Relaxed crystal structures

Zn3SiAs2Te2 (P-4m2), relaxed in r2SCAN+rVV10:
{"group": "P-4m2", "cell": {"a": 4.069, "c": 11.826}, "sites": [["Si", "1a", 0, 0, 0], ["As", "2g", 0, 0.5, 0.1145], ["Zn", "2f", 0.5, 0.5, 0.2267], ["Te", "2g", 0, 0.5, 0.6359], ["Zn", "1d", 0, 0, 0.5]]}

YZnAsTe (P3m1), relaxed in r2SCAN+rVV10:
{"group": "P3m1", "cell": {"a": 4.149, "c": 6.929}, "sites": [["Y", "1a", 0, 0, 0], ["As", "1b", "1/3", "2/3", 0.2427], ["Zn", "1c", "2/3", "1/3", 0.3602], ["Te", "1c", "2/3", "1/3", 0.7355]]}

ZnGaAsTe (R3m), relaxed in r2SCAN+rVV10:
{"group": "R3m", "cell": {"a": 4.123, "c": 20.534}, "sites": [["Ga", "3a", 0, 0, 0], ["Te", "3a", 0, 0, 0.1298], ["Zn", "3a", 0, 0, 0.5135], ["As", "3a", 0, 0, 0.6312]]}

Zn2AlAsTe2 (P3m1), relaxed in r2SCAN+rVV10:
{"group": "P3m1", "cell": {"a": 4.183, "c": 10.354}, "sites": [["Al", "1a", 0, 0, 0], ["Te", "1a", 0, 0, 0.2589], ["Zn", "1b", "1/3", "2/3", 0.3536], ["Te", "1b", "1/3", "2/3", 0.6035], ["Zn", "1c", "2/3", "1/3", 0.7002], ["As", "1c", "2/3", "1/3", 0.9355]]}
